Relaxed structures: P63/mmc Ru(10-10) on P4/nmm NaMgAs(001)

5 cells of Ru(10-10) on 3 of NaMgAs(001), with [0001] along [100]; the film is strained by +2.3% and −3.0% in the plane and +0.6% along its normal. The learned potential PET-MAD placed the film on the substrate, for up to three pairs of terminations. DFT then relaxed up to 6 Å on each side of the interface, with the rest of the substrate held and the rest of the film rigid, and the same atoms of each slab alone.

The interface (As18Mg18Na18Ru50), relaxed in r2SCAN+rVV10:
104
Lattice="4.3654 0 0 0 13.0961 0 0 0 44.8" pbc="T T F"
Na 4.359 2.186 7.017
Na 4.359 6.552 7.017
Na 4.359 10.917 7.017
As 2.172 0.003 7.938
As 2.172 4.369 7.938
As 2.172 8.734 7.938
Mg 4.353 -0.001 9.495
Mg 2.173 2.184 9.497
Mg 4.353 4.365 9.495
Mg 2.173 6.549 9.497
Mg 4.353 8.73 9.495
Mg 2.173 10.915 9.497
As 4.358 2.185 11.025
As 4.358 6.55 11.025
As 4.358 10.916 11.025
Na 2.183 0 12.04
Na 2.183 4.365 12.04
Na 2.183 8.731 12.04
Na 0 2.183 13.949
Na 0 6.548 13.949
Na 0 10.913 13.949
As 2.183 0 14.994
As 2.183 4.365 14.994
As 2.183 8.731 14.994
Mg 0 0 16.536
Mg 2.183 2.183 16.536
Mg 0 4.365 16.536
Mg 2.183 6.548 16.536
Mg 0 8.731 16.536
Mg 2.183 10.913 16.536
As 0 2.183 18.079
As 0 6.548 18.079
As 0 10.913 18.079
Na 2.183 0 19.124
Na 2.183 4.365 19.124
Na 2.183 8.731 19.124
Na 0 2.183 21.033
Na 0 6.548 21.033
Na 0 10.913 21.033
As 2.186 4.36 22.059
As 2.187 8.767 22.113
As 2.186 13.051 22.111
Mg 2.186 2.173 23.594
Mg 0.003 4.361 23.609
Mg 2.186 6.547 23.596
Mg 0.004 8.748 23.654
Mg 2.186 10.909 23.73
Mg 0.003 13.069 23.653
As 0.003 2.194 25.18
As 0.004 6.525 25.183
As 0.004 10.909 25.373
Na 2.185 0.102 25.939
Na 2.185 4.358 25.919
Na 2.191 8.618 25.94
Ru 4.365 1.767 27.783
Ru 4.363 6.964 27.784
Ru 0.002 9.626 27.839
Ru 0 12.2 27.84
Ru 0.002 4.366 27.912
Ru 2.185 0.444 28.634
Ru 2.184 3.035 28.593
Ru 2.184 5.696 28.593
Ru 2.183 8.287 28.635
Ru 2.184 10.913 28.563
Ru 0.002 0.433 30.083
Ru 0.001 3.062 30.095
Ru 0.001 5.67 30.095
Ru 0 8.297 30.084
Ru 0.001 10.914 30.077
Ru 2.183 1.743 30.894
Ru 2.183 4.366 30.873
Ru 2.183 6.988 30.894
Ru 2.183 9.604 30.878
Ru 2.183 12.223 30.878
Ru 0 1.746 32.471
Ru 0.001 4.365 32.45
Ru 0 6.983 32.471
Ru 0.001 9.605 32.455
Ru 0 12.221 32.454
Ru 2.182 0.437 33.236
Ru 2.182 3.056 33.236
Ru 2.182 5.675 33.236
Ru 2.182 8.294 33.236
Ru 2.182 10.914 33.236
Ru 4.364 0.435 34.818
Ru 4.364 3.054 34.818
Ru 4.364 5.673 34.818
Ru 4.364 8.292 34.818
Ru 4.364 10.911 34.818
Ru 2.184 1.744 35.598
Ru 2.184 4.363 35.598
Ru 2.184 6.983 35.598
Ru 2.184 9.602 35.598
Ru 2.184 12.221 35.598
Ru 4.364 1.744 37.123
Ru 4.364 4.363 37.123
Ru 4.364 6.982 37.123
Ru 4.364 9.601 37.123
Ru 4.364 12.22 37.123
Ru 2.178 0.434 37.788
Ru 2.178 3.053 37.788
Ru 2.178 5.673 37.788
Ru 2.178 8.292 37.788
Ru 2.178 10.911 37.788

The strained slab of P63/mmc Ru(10-10) alone (Ru50), relaxed in r2SCAN+rVV10:
50
Lattice="4.3654 0 0 0 13.0961 0 0 0 23.04" pbc="T T F"
Ru 0.002 1.747 6.546
Ru 0.001 4.366 6.546
Ru 0.002 6.985 6.545
Ru 0.002 9.604 6.546
Ru 0.001 12.223 6.545
Ru 2.186 0.437 7.235
Ru 2.186 3.056 7.235
Ru 2.186 5.676 7.235
Ru 2.186 8.295 7.235
Ru 2.186 10.914 7.235
Ru 0.004 0.437 8.774
Ru 0.004 3.056 8.774
Ru 0.003 5.675 8.774
Ru 0.003 8.294 8.774
Ru 0.004 10.914 8.774
Ru 2.185 1.747 9.557
Ru 2.185 4.366 9.557
Ru 2.185 6.985 9.557
Ru 2.185 9.604 9.557
Ru 2.185 12.223 9.557
Ru 0.002 1.746 11.122
Ru 0.002 4.365 11.122
Ru 0.003 6.985 11.122
Ru 0.002 9.604 11.122
Ru 0.002 12.223 11.122
Ru 2.185 0.437 11.903
Ru 2.185 3.057 11.903
Ru 2.185 5.676 11.903
Ru 2.185 8.295 11.903
Ru 2.185 10.914 11.903
Ru 0.002 0.435 13.486
Ru 0.002 3.054 13.486
Ru 0.002 5.674 13.486
Ru 0.002 8.293 13.486
Ru 0.002 10.912 13.486
Ru 2.187 1.745 14.265
Ru 2.187 4.364 14.265
Ru 2.187 6.983 14.265
Ru 2.187 9.602 14.265
Ru 2.187 12.222 14.265
Ru 0.002 1.744 15.79
Ru 0.002 4.363 15.79
Ru 0.002 6.982 15.79
Ru 0.002 9.602 15.79
Ru 0.002 12.221 15.79
Ru 2.181 0.435 16.455
Ru 2.181 3.054 16.455
Ru 2.181 5.673 16.455
Ru 2.181 8.292 16.455
Ru 2.181 10.912 16.455
